Relaxed structures: V3Pd on amorphous ZrO2

The learned potential PET-MAD made the oxide and the electrode by melting and quenching. DFT then relaxed the atoms toward forces of 0.1 eV/Å.

A periodic stack of oxide and electrode (O84Pd22V65Zr42), relaxed in r2SCAN:
213
Lattice="10.5 0 0 0 10.5 0 0 0 25.6236" pbc="T T T"
Zr 1.882 8.536 0.207
Zr 1.765 3 0.289
Zr 9.457 0.874 0.436
Zr 7.125 3.349 0.563
Zr 9.684 6.046 0.65
O 3.135 4.546 0.806
O 0.532 9.992 0.9
O 3.406 7.052 1.078
O 0.801 7.096 1.233
O 5.526 9.968 1.231
O 2.946 1.593 1.283
O 0.596 4.486 1.289
O 6.072 7.421 1.328
O 5.641 2.101 1.612
O 0.339 1.988 1.65
O 8.478 4.668 1.724
O 5.771 4.755 1.676
O 8.21 1.919 1.776
O 2.877 9.463 1.773
O 8.261 9.805 1.844
Zr 2.121 5.699 2.222
O 8.881 7.14 2.242
Zr 4.488 8.389 2.387
Zr 1.671 0.489 2.491
Zr 6.765 0.471 2.601
Zr 7.117 6.234 2.765
Zr 9.934 3.347 2.91
Zr 5.237 3.503 3.398
O 3.386 4.641 3.542
Zr 9.168 8.746 3.494
O 0.342 4.97 3.714
O 5.317 7.024 3.726
O 2.682 7.262 3.713
O 5.297 9.741 3.814
O 0.119 10.226 3.806
O 1.345 2.331 3.887
O 6.528 1.971 4.04
O 6.905 4.656 4.07
O 2.59 10.224 4.229
O 4.015 2.089 4.34
O 7.696 7.545 4.375
O 7.825 10.075 4.421
O 9.2 2.289 4.49
O 0.028 7.611 4.772
Zr 3.963 6.237 5.139
Zr 1.71 8.7 5.222
Zr 0.356 1.37 5.442
Zr 2.724 3.351 5.386
Zr 6.215 8.541 5.386
Zr 4.054 0.362 5.484
O 4.817 4.285 5.486
Zr 7.537 1.264 5.616
Zr 0.23 5.705 5.649
O 2.252 5.366 5.817
O 3.933 8.44 5.775
O 5.986 0.042 6.228
O 0.703 3.391 6.247
Zr 6.851 4.745 6.209
O 8.838 5.227 6.154
O 5.823 6.601 6.21
O 2.385 1.435 6.282
O 0.669 10.067 6.426
O 9.188 0.982 6.781
O 7.151 2.84 6.893
V 3.457 8.592 7.721
V 2.07 0.125 7.83
Pd 0.519 7.724 7.895
V 9.001 2.487 8.105
V 0.537 3.536 8.139
V 9.343 5.415 8.122
V 5.504 6.856 8.081
V 10.005 10.184 8.053
Pd 4.664 0.652 8.381
Pd 2.857 6.137 8.438
Pd 3.49 3.186 8.488
Pd 8.302 7.901 8.681
V 5.832 8.908 8.696
Pd 7.614 0.178 8.896
V 6.804 2.889 8.917
Pd 7.144 5.352 9.082
V 0.471 5.936 9.639
V 0.051 1.088 9.765
V 4.646 4.865 9.929
V 1.598 9.02 9.868
V 9.319 3.848 10.244
V 2.585 1.271 10.299
V 4.285 7.657 10.274
V 5.177 2.032 10.44
Pd 1.602 3.541 10.441
V 3.758 9.832 10.438
V 9.211 9.254 10.606
V 8.059 1.843 10.769
V 6.512 7.134 10.794
V 8.686 6.251 11.083
V 6.561 10.078 11.127
Pd 2.526 6.01 11.238
V 6.615 4.352 11.408
Pd 0.31 7.655 11.82
V 4.154 3.384 11.995
Pd 0.996 10.36 12.012
V 10.252 2.249 12.183
V 0.45 4.869 12.151
V 4.194 0.541 12.487
V 4.706 5.862 12.465
V 8.976 0.141 12.565
V 6.541 2.101 12.556
Pd 2.816 8.486 12.66
V 8.578 4.073 12.762
Pd 5.438 8.267 12.834
V 8.163 8.392 12.885
Pd 2.102 2.207 13
V 7.109 6.198 13.454
V 9.655 6.267 13.689
Pd 6.564 10.444 13.702
V 1.958 6.388 13.794
V 3.088 4.33 14.057
V 6.045 4.071 14.15
V 0.105 8.767 14.285
V 4.416 1.862 14.385
Pd 8.299 2.14 14.434
V 0.413 4.043 14.421
V 2.39 10.499 14.42
V 0.13 1.047 14.561
V 4.637 6.313 14.892
V 4.448 9.484 15.022
V 8.683 10.005 15.211
V 8.705 4.718 15.361
V 8.424 7.46 15.465
Pd 2.518 7.988 15.546
V 6.407 8.372 15.467
V 2.018 2.354 15.878
V 6.152 0.752 15.951
Pd 0.318 6.463 15.983
V 4.403 3.486 16.111
V 2.546 5.224 16.215
V 6.643 5.649 16.329
V 1.015 10.005 16.297
V 7.064 2.932 16.555
V 3.349 0.732 16.759
Pd 9.401 1.439 16.927
Pd 0.319 3.919 17.084
V 4.303 7.19 17.313
Pd 9.446 8.854 17.391
V 5.25 9.448 17.716
V 8.256 3.976 17.775
V 9.162 6.21 17.784
V 7.286 10.433 17.843
Pd 5.244 2.037 18.038
V 5.083 4.895 17.956
V 7.039 7.598 18.015
O 2.235 10.214 18.001
V 2.871 3.404 18.431
Zr 0.93 1.25 18.694
O 3.191 7.569 18.85
O 4.525 9.993 19.471
O 6.806 0.643 19.613
O 3.035 1.958 19.572
O 8.368 3.732 19.712
O 2.18 4.686 19.675
O 9.587 6.134 19.655
Zr 0.154 4.27 19.831
O 5.35 5.103 19.884
O 0.614 9.934 19.942
O 7.281 7.374 19.953
Zr 2.56 9.226 19.977
O 10.332 2.255 20.156
Zr 9.833 8.282 20.174
Zr 3.615 6.169 20.27
Zr 7.306 5.37 20.406
Zr 6.26 9.112 20.446
Zr 8.319 1.757 20.538
Zr 4.901 1.474 20.651
O 1.301 7.637 20.874
O 8.433 9.71 20.911
O 6.598 2.622 21.304
O 4.494 7.967 21.264
O 0.329 4.644 21.877
O 2.888 10.132 21.885
O 5.533 10.427 21.887
O 4.32 2.895 22.023
O 2.736 5.7 22.081
O 6.389 5.748 22.215
O 9.425 7.398 22.183
O 1.335 2.279 22.345
O 8.957 1.425 22.463
O 8.248 4.249 22.596
Zr 0.847 6.553 22.656
Zr 2.69 3.784 22.823
Zr 8.791 9.844 22.946
Zr 6.059 3.781 23.038
Zr 4.411 9.097 23.105
O 7.211 8.436 23.227
Zr 1.691 0.588 23.338
O 0.206 9.727 23.337
Zr 9.957 3.266 23.368
Zr 7.982 6.392 23.482
O 4.325 4.662 23.966
O 1.78 7.425 24.149
O 9.814 5.653 24.229
O 1.288 4.112 24.259
O 3.098 2.102 24.38
O 5.505 10.243 24.395
O 5.057 7.613 24.531
O 2.985 9.913 24.583
O 0.442 1.631 24.731
O 5.952 2.467 24.685
O 6.767 5.019 24.822
O 8.212 10.304 24.864
O 8.797 2.849 25.079
O 8.23 7.311 25.317
Zr 6.721 8.79 25.382
Zr 4.56 1.137 25.547
Zr 4.754 5.768 25.58

A periodic stack of oxide and electrode (O84Pd22V65Zr42), relaxed in r2SCAN:
213
Lattice="10.5 0 0 0 10.5 0 0 0 25.8152" pbc="T T T"
Zr 6.31 8.134 0.081
Zr 7.711 1.321 0.386
Zr 4.038 10.306 0.389
O 0.156 4.921 0.714
Zr 3.566 3.071 0.757
O 4.28 8.284 0.795
O 6.169 10.221 0.823
O 7.244 3.296 0.927
Zr 9.801 6.594 1.094
O 1.679 2.268 1.152
O 5.785 6.341 1.266
O 9.621 2.344 1.376
O 7.971 8.142 1.382
O 2.195 10.04 1.371
O 4.406 1.413 1.807
O 1.849 7.258 1.78
O 3.548 4.635 2.042
O 10.354 10.124 2.023
Zr 3.805 6.814 2.209
O 8.569 5.303 2.407
O 7.781 0.974 2.468
Zr 8.456 9.47 2.733
Zr 0.703 1.556 2.752
Zr 8.259 3.263 2.791
O 9.926 7.575 3.042
Zr 1.383 8.737 2.986
Zr 5.737 0.807 3.386
O 6.377 2.787 3.565
O 3.471 8.399 3.553
O 6.623 9.504 3.711
O 2.217 2.649 3.769
O 9.908 2.615 3.968
O 4.852 5.857 4.023
Zr 3.284 4.405 4.126
O 2.176 5.98 4.11
O 1.337 0.198 4.201
Zr 8.829 6.2 4.21
O 4.129 0.334 4.698
O 8.096 4.277 4.747
O 9.185 9.583 4.675
O 7.483 7.318 5.114
O 1.361 8.326 5.141
O 6.645 0.973 5.411
O 4.385 3.03 5.362
O 10.239 5.489 5.405
Zr 2.757 1.674 5.498
Zr 3.473 9.032 5.531
Zr 6.537 3.067 5.644
Zr 5.622 6.616 5.717
Zr 7.373 9.627 5.805
Zr 9.943 3.469 5.943
O 2.047 4.201 6.05
Zr 1.491 6.347 6.067
Zr 0.204 9.979 6.054
O 5.499 8.697 6.234
O 0.613 1.707 6.293
O 3.535 6.985 6.312
O 6.073 4.916 6.64
O 2.32 10.351 6.595
O 8.276 2.72 6.77
O 8.877 10.217 7.119
Pd 4.878 3.074 7.836
Pd 8.363 6.888 7.805
V 2.247 3.872 7.926
V 1.283 1.847 8.11
Pd 0.735 8.032 8.148
V 5.832 8.354 8.219
V 3.664 7.014 8.278
V 5.853 5.532 8.538
V 8.065 2.697 8.649
V 2.165 10.104 8.571
Pd 10.362 4.319 8.74
V 8.302 9.577 8.795
V 6.055 0.637 8.914
V 3.567 1.765 9.345
V 8.057 4.813 9.587
V 4.087 9.49 9.63
V 1.78 5.916 9.68
Pd 10.109 1.631 9.814
V 3.884 4.604 9.836
V 9.818 7.073 9.839
V 6.074 2.892 10.149
V 7.174 7.101 10.085
V 1.751 3.147 10.476
V 10.328 9.668 10.508
V 2.105 8.24 10.616
V 4.611 7.132 10.678
V 6.285 9.248 10.661
V 2.21 0.428 10.915
V 7.864 0.798 10.855
V 5.143 0.826 11.368
Pd 8.492 3.184 11.432
V 0.241 4.86 11.506
V 5.811 5.002 11.534
V 4.01 2.884 11.766
V 2.805 5.445 11.933
Pd 8.306 5.836 11.946
V 8.62 8.671 11.85
V 0.381 7.176 12.026
V 0.156 1.724 12.264
V 4.028 9.377 12.408
V 6.45 7.583 12.742
V 0.772 9.61 12.708
V 6.622 2.551 13.074
Pd 6.78 10.113 13.055
V 2.63 1.167 13.179
Pd 1.725 3.548 13.328
Pd 2.477 7.646 13.295
V 9.025 1.179 13.594
V 9.479 4.071 13.647
Pd 4.476 4.138 13.764
V 4.713 6.667 13.78
V 9.231 6.98 13.936
V 4.752 1.014 14.036
V 6.911 5.146 14.264
V 0.947 5.825 14.376
Pd 9.002 9.333 14.805
Pd 0.789 0.452 14.896
V 3.131 9.653 14.863
V 6.891 0.83 15.168
V 5.297 8.861 15.155
V 8.035 3.214 15.329
V 7.126 7.421 15.31
V 0.321 3.21 15.443
V 0.734 8.191 15.548
V 5.583 2.998 15.628
Pd 3.046 1.931 15.754
Pd 2.846 4.661 15.757
V 9.155 5.613 15.776
V 2.795 7.31 15.957
V 5.026 6.047 16.244
Pd 9.098 1.153 16.362
V 7.337 9.66 16.804
V 5.077 0.55 16.962
V 6.961 4.936 17.024
Pd 0.775 5.751 17.045
V 2.406 9.997 17.226
Pd 0.923 1.442 17.429
V 7.043 2.062 17.602
Pd 9.541 3.646 17.572
Pd 4.446 8.343 17.634
V 6.768 7.558 17.683
V 10.165 9.715 17.749
Pd 4.463 3.522 17.756
V 9.178 7.518 17.838
V 1.921 3.53 17.961
V 1.357 8.104 18.158
Pd 3.162 5.938 18.321
O 3.802 0.052 18.41
O 6.919 3.808 18.569
O 7.637 7.951 19.333
O 9.768 6.506 19.492
O 7.918 1.666 19.585
Zr 7.66 10.059 19.611
O 9.838 10.201 19.631
O 1.594 3.074 19.838
Zr 10.124 1.869 19.875
Zr 0.44 4.965 19.89
O 1.682 8.477 19.99
O 4.648 2.263 20.085
Zr 4.041 0.327 20.469
Zr 6.639 3.108 20.493
O 5.802 9.963 20.458
O 4.507 5.668 20.58
Zr 3.431 3.912 20.682
O 9.665 3.692 20.906
Zr 8.255 6.78 20.878
Zr 3.065 7.167 20.909
O 7.289 4.962 21.17
O 1.845 5.402 21.336
Zr 0.544 9.431 21.486
O 2.275 0.279 21.584
O 9.441 8.199 21.701
O 10.25 1.06 21.793
O 6.585 7.489 21.932
O 4.144 8.667 21.897
O 5.184 3.719 22.036
O 7.771 10.269 21.958
O 7.542 2.416 22.211
O 4.729 0.901 22.505
O 2.721 3.112 22.544
O 1.717 7.974 22.498
Zr 5.736 5.739 22.588
Zr 6.026 9.442 22.627
O 8.958 6.065 22.765
O 3.738 6.191 22.842
Zr 8.81 4.034 22.854
Zr 8.895 0.746 23.335
Zr 2.539 1.281 23.368
O 10.296 9.62 23.537
Zr 2.064 5.033 23.597
Zr 5.61 2.483 23.653
O 0.184 4.357 23.712
O 6.944 4.378 23.794
Zr 9.209 7.783 23.86
Zr 3.244 7.994 23.925
O 7.529 8.736 24.19
O 6.862 1.08 24.339
O 9.005 2.62 24.448
O 4.98 9.222 24.426
O 0.886 1.34 24.53
O 5.742 6.593 24.5
O 2.458 9.799 24.616
O 2.253 6.563 24.84
O 3.951 1.511 24.924
O 2.305 3.735 25.093
O 5.029 3.774 25.268
O 8.347 6.284 25.431
O 9.136 0.184 25.486
Zr 0.275 3.183 25.575
O 10.397 8.07 25.571
Zr 0.615 10.012 25.656
Zr 6.642 5.06 25.79

A periodic stack of oxide and electrode (O84Pd22V65Zr42), relaxed in r2SCAN:
213
Lattice="10.5 0 0 0 10.5 0 0 0 25.5826" pbc="T T T"
O 8.746 4.314 0.018
Zr 7.955 9.347 0.018
O 4.12 10.401 0.037
Zr 7.797 2.482 0.227
Zr 1.761 5.671 0.193
O 0.605 0.786 0.537
O 4.296 7.052 0.537
Zr 1.992 2.308 0.716
O 8.416 0.679 0.909
O 5.918 1.698 0.851
O 6.143 4.433 0.864
O 1.965 7.711 0.982
O 7.775 6.719 1.162
O 6.356 9.181 1.319
O 0.028 6.052 1.403
O 2.492 4.283 1.755
O 9.177 9.008 1.771
Zr 4.779 3.382 1.867
O 3.537 1.574 2.109
Zr 8.858 5 2.097
O 8.5 2.878 2.213
Zr 5.32 0.216 2.322
Zr 9.909 0.639 2.319
Zr 0.29 7.797 2.428
Zr 3.712 7.434 2.58
O 3.661 9.39 2.57
O 1.049 2.027 2.684
O 5.683 6.785 2.699
Zr 7.345 7.995 2.853
O 0.88 9.775 2.988
O 5.913 2.256 3.288
O 1.864 6.695 3.428
O 10.254 4.373 3.495
O 9.204 7.158 3.59
O 6.71 9.83 3.638
Zr 2.43 0.584 3.671
Zr 1.641 4.126 3.729
O 4.43 4.406 3.679
O 7.49 4.838 3.702
O 9.233 1.062 4.186
Zr 7.859 2.799 4.313
O 4.37 0.442 4.439
O 2.742 2.538 4.564
Zr 5.728 5.746 4.643
O 4.119 7.2 4.583
O 6.95 7.511 4.904
Zr 4.774 2.452 5.155
Zr 2.313 6.939 5.538
O 1.546 0.236 5.556
O 6.741 1.377 5.551
O 6.229 3.898 5.723
O 1.805 5.005 5.66
Zr 6.49 9.931 5.698
Zr 8.86 7.31 5.806
O 0.333 7.565 5.893
O 9.075 2.909 5.983
Zr 10.11 1.018 6.172
O 8.469 9.37 6.218
Pd 1.483 2.816 6.512
O 8.568 5.491 6.786
O 4.193 1.644 6.893
O 2.515 8.438 6.962
O 4.915 9.573 6.971
Zr 2.959 0.048 7.157
Pd 4.705 5.437 7.304
V 7.122 4.409 7.503
V 9.637 3.974 7.576
V 1.761 5.156 7.767
V 0.794 7.611 7.878
Pd 8.172 1.754 8.058
V 3.502 7.368 8.203
V 8.218 9.014 8.186
Pd 3.527 3.303 8.372
V 8.572 6.411 8.586
V 5.79 9.139 8.579
Pd 10.455 10.496 8.768
Pd 5.572 1.475 8.921
V 1.16 2.546 8.93
V 6.165 6.563 9.034
V 10.429 5.248 9.632
Pd 2.624 9.682 9.621
V 7.656 0.221 9.875
V 9.892 2.383 9.936
V 7.822 3.854 9.885
V 5.603 3.928 10.007
V 3.72 5.345 9.976
V 1.895 6.854 9.984
V 9.885 8.112 10.03
V 4.363 7.986 10.539
V 3.579 2.012 10.575
V 7.215 8.296 10.739
V 1.793 3.954 10.93
V 5.211 10.233 10.867
V 1.418 0.944 10.981
V 8.419 6.219 11.225
V 5.76 6.038 11.472
Pd 9.746 10.37 11.499
V 5.838 1.952 11.8
Pd 1.369 8.634 11.837
Pd 9.653 4.11 11.943
V 8.32 1.959 12.031
V 0.449 6.328 12.013
V 3.367 10.307 12.15
V 4.192 4.003 12.316
V 3.098 6.402 12.402
Pd 7.255 10.084 12.538
V 7.013 4.098 12.743
V 0.339 2.136 12.787
V 5.273 8.148 12.977
V 9.416 8.254 13.041
Pd 2.853 2.052 13.174
V 7.32 6.862 13.389
Pd 1.433 4.523 13.634
V 1.087 10.357 13.691
V 5.09 0.259 13.76
V 5.078 5.412 13.857
V 9.362 5.627 13.918
V 9.226 0.52 14.048
Pd 2.983 8.723 14.044
V 7.218 1.793 14.405
V 0.869 7.289 14.409
V 5.161 2.725 14.678
V 9.297 3.106 14.782
V 7.283 9.342 14.884
V 7.28 4.757 15.211
V 3.165 6.47 15.249
V 0.875 1.899 15.275
V 3.019 3.562 15.391
V 2.976 0.714 15.484
V 6.074 7.005 15.541
V 8.717 7.258 15.646
V 4.749 8.981 15.722
Pd 10.178 9.408 15.717
V 0.808 4.917 16.089
Pd 5.824 0.636 16.356
Pd 4.971 4.702 16.462
V 2.141 8.506 16.57
V 8.484 0.864 16.653
V 7.242 2.942 16.901
Pd 8.961 4.979 17.041
V 4.117 2.096 17.278
V 7.351 8.787 17.25
Pd 1.302 0.483 17.426
Pd 10.088 2.632 17.425
Pd 0.091 7.24 17.351
V 4.295 7.163 17.366
V 2.155 3.108 17.549
V 2.262 5.832 17.677
V 7.025 6.471 17.7
Pd 3.788 9.787 17.951
O 8.026 10.335 18.313
O 6.814 3.223 18.81
O 5.501 6.364 18.903
O 2.693 4.361 18.979
Zr 4.889 4.344 19.105
Zr 6.554 1.196 19.211
O 4.529 2.155 19.279
O 1.432 6.589 19.331
O 7.613 8.015 19.415
Zr 5.437 8.293 19.739
O 0.311 9.843 19.722
O 0.187 3.045 19.79
Zr 8.635 3.637 19.857
Zr 1.983 8.465 20.079
Zr 8.854 9.695 20.153
O 5.396 10.267 20.23
O 8.505 1.427 20.276
Zr 1.157 4.798 20.434
O 9.668 5.379 20.369
Zr 0.936 1.229 20.484
O 7.149 4.898 20.649
O 2.597 10.486 20.729
O 3.791 7.694 20.789
Zr 8.116 6.627 21.075
Zr 4.117 1.327 21.234
O 4.77 4.809 21.166
O 6.256 2.045 21.342
O 2.37 2.484 21.286
O 9.419 8.176 21.398
O 6.228 7.519 21.669
O 2.461 5.26 21.841
O 7.594 10.015 21.796
O 1.448 7.806 21.89
O 10.232 0.73 22.114
O 8.376 3.462 22.245
Zr 6.202 3.932 22.348
Zr 4.067 6.367 22.395
O 0.538 3.865 22.458
Zr 8.078 1.4 22.56
O 4.655 0.184 22.891
O 4.329 2.798 22.904
O 8.85 6.18 22.943
Zr 6.063 9.151 22.971
Zr 10.468 7.793 23.16
Zr 2.407 3.614 23.282
O 5.753 5.497 23.64
O 4.265 8.084 23.577
Zr 9.672 4.467 23.752
O 6.677 2.648 24.014
Zr 0.412 0.472 24.11
O 2.066 1.638 24.12
O 1.52 9.205 24.138
O 6.925 0.141 24.233
O 3.056 5.429 24.218
O 9.494 9.308 24.231
O 9.245 1.923 24.268
O 0.421 6.194 24.32
Zr 4.934 1.484 24.504
O 6.853 7.989 24.469
O 1.055 3.803 25.11
Zr 3.204 8.755 25.133
O 3.806 2.934 25.516
Zr 6.104 6.3 25.562

A periodic stack of oxide and electrode (O84Pd22V65Zr42), relaxed in r2SCAN:
213
Lattice="10.5 0 0 0 10.5 0 0 0 25.8201" pbc="T T T"
O 2.463 0.111 0.374
Zr 6.806 5.32 0.426
Zr 3.667 7.015 0.36
Zr 8.643 8.729 0.38
Zr 9.72 3.741 0.499
O 4.842 8.757 0.525
O 8.44 1.961 0.705
O 0.977 2.417 0.688
O 1.896 7.905 0.945
Zr 6.401 1.879 1.082
O 10.391 10.13 1.138
O 0.597 4.934 1.178
O 7.198 7.463 1.257
O 5.032 5.877 1.356
O 3.037 3.67 1.641
O 9.75 7.541 1.613
O 6.177 3.743 1.737
O 7.746 9.941 1.779
O 8.328 5.046 1.911
O 5.157 0.547 2
Zr 1.832 9.608 2.115
Zr 0.974 6.493 2.348
Zr 5.896 9.018 2.335
Zr 9.296 0.911 2.485
O 9.771 2.948 2.638
O 3.168 6.626 2.655
Zr 1.421 2.948 2.806
Zr 4.144 4.743 2.933
O 1.065 0.836 3.088
O 7.386 1.746 3.147
Zr 8.339 6.923 3.103
O 3.801 9.274 3.154
Zr 7.635 3.794 3.451
O 1.697 4.82 3.557
O 6.291 7.513 3.67
O 1.383 8.375 3.673
O 3.588 2.653 3.846
O 10.222 6.416 3.937
Zr 4.312 0.741 4.125
O 5.756 4.255 4.113
O 6.23 10.061 4.345
O 9.331 0.576 4.505
O 8.612 8.355 4.537
O 7.998 5.468 4.583
Zr 3.163 7.558 4.583
O 0.917 2.757 4.912
O 3.674 5.433 4.96
O 2.756 0.238 5.217
Zr 0.819 0.704 5.39
Zr 7.492 1.06 5.367
O 7.969 3.071 5.432
O 5.472 1.729 5.528
Zr 1.555 4.612 5.626
Zr 6.653 8.367 5.574
Zr 10.111 7.495 5.749
O 4.597 8.238 5.746
Zr 4.751 3.675 5.813
O 1.703 6.88 5.999
O 0.284 9.342 6.388
O 10.202 5.235 6.491
O 2.908 3.523 6.624
Zr 8.14 4.8 6.596
O 8.148 7.067 6.646
O 7.476 9.902 6.808
O 6.111 4.689 6.941
Pd 0.493 1.782 7.782
Pd 5.032 1.615 7.881
Pd 3.683 8.732 7.889
V 1.869 6.64 8.03
V 8.648 0.385 8.092
Pd 5.845 7.031 8.083
V 0.306 9.463 8.282
V 2.972 4.157 8.406
V 0.288 5.026 8.368
V 8.219 8.018 8.361
V 5.457 4.443 8.73
V 6.353 9.7 8.673
V 2.614 0.34 8.768
V 7.19 1.633 9.236
Pd 9.06 3.333 9.217
Pd 7.829 5.796 9.498
V 3.988 6.558 9.607
V 10.199 7.071 9.627
V 1.964 2.605 9.832
V 1.875 8.184 10.01
V 4.314 1.923 10.142
V 8.415 9.695 10.107
Pd 10.137 1.029 10.184
V 1.671 5.388 10.512
V 6.206 7.99 10.539
Pd 3.973 9.385 10.498
Pd 6.7 3.698 10.753
V 4.089 4.388 10.835
V 1.871 0.546 11.129
Pd 6.185 0.188 11.153
V 9.128 4.797 11.473
Pd 10.442 9.149 11.475
Pd 0.415 3.086 11.649
Pd 8.441 7.419 11.622
V 8.424 2.019 11.79
V 6.127 6.181 11.944
V 3.391 6.761 11.918
V 3.046 2.843 12.172
V 0.504 6.614 12.274
V 4.008 0.504 12.616
V 5.754 2.278 12.718
V 2.19 9.047 12.708
V 7.937 9.988 12.738
V 4.942 8.724 12.926
V 9.985 0.651 13.074
V 7.221 4.148 13.317
Pd 4.608 4.553 13.438
Pd 1.867 4.733 13.389
V 1.706 1.586 13.631
V 8.691 5.778 13.883
V 7.139 7.872 13.91
V 9.899 8.072 13.858
Pd 9.873 3.534 14.046
V 4.651 7.08 14.225
V 7.912 1.778 14.277
V 6.028 0.125 14.373
V 1.993 7.441 14.377
V 3.79 2.101 14.675
V 0.759 9.948 14.751
V 3.487 9.723 14.908
V 8.677 9.786 15.206
V 5.707 2.967 15.346
V 0.44 5.941 15.315
V 6.214 5.783 15.466
V 3.391 5.01 15.646
V 1.56 3.405 15.724
V 10.031 1.712 15.847
V 7.841 3.807 15.868
V 6.119 8.765 15.939
V 8.464 7.125 16.049
V 0.799 8.331 16.306
Pd 2.072 0.819 16.355
V 7.354 0.931 16.558
Pd 3.692 7.478 16.568
Pd 4.8 0.659 16.695
V 9.882 4.393 16.817
V 3.515 2.973 17.254
V 10.138 0.064 17.45
V 1.759 5.251 17.64
V 4.702 5.081 17.701
Pd 8.162 9.013 17.704
V 6.132 7.13 17.763
Pd 6.121 2.958 17.909
V 7.631 5.275 17.894
V 8.755 2.421 17.987
Pd 10.021 6.796 17.971
V 0.912 2.498 18.184
O 4.094 9.033 18.924
O 0.723 0.491 18.995
O 2.831 2.16 19.014
Zr 2.844 0.131 19.13
O 1.216 4.22 19.237
O 1.636 7.089 19.184
O 4.048 5.537 19.54
O 5.849 7.37 19.68
O 7.928 5.181 19.76
O 8.368 2.531 19.925
Zr 3.458 7.484 20.018
Zr 3.175 3.791 20.113
Zr 9.733 4.179 20.079
O 7.385 0.241 20.296
O 4.775 0.643 20.312
Zr 5.936 9.392 20.26
Zr 9.546 0.791 20.367
Zr 6.065 5.441 20.384
Zr 6.34 1.993 20.471
O 2.168 9.382 20.743
Zr 0.401 7.684 20.768
O 0.356 2.311 20.952
O 9.738 9.317 20.965
O 5.114 3.641 21.136
O 10.109 5.924 21.085
O 4.545 8.47 21.636
O 2.211 4.163 21.839
O 2.166 7.137 21.862
O 7.039 8.694 21.987
O 4.687 5.911 22.203
O 9.239 3.903 22.288
O 7.144 5.755 22.415
O 8.849 0.783 22.462
O 6.696 2.372 22.583
Zr 0.598 3.129 22.795
Zr 2.757 9.109 22.755
O 10.049 7.626 22.897
Zr 8.815 9.227 22.897
Zr 5.849 7.417 23.132
Zr 9.263 5.744 23.17
Zr 5.784 4.143 23.253
Zr 2.757 5.65 23.267
O 4.093 10.309 23.581
O 0.717 5.005 23.694
O 1.158 9.915 23.669
O 3.917 3.901 23.795
Zr 7.931 1.68 24.105
O 1.844 2.084 24.081
O 3.599 7.582 24.066
O 7.751 8.038 24.377
O 9.85 2.457 24.488
O 5.743 5.985 24.646
O 9.129 10.264 24.755
O 6.807 3.451 24.976
Zr 0.62 0.666 25.143
O 8.751 5.219 25.118
O 6.481 0.62 25.172
O 2.777 5.409 25.343
Zr 4.408 0.106 25.453
Zr 2.853 3.254 25.507
O 4.456 2.116 25.811
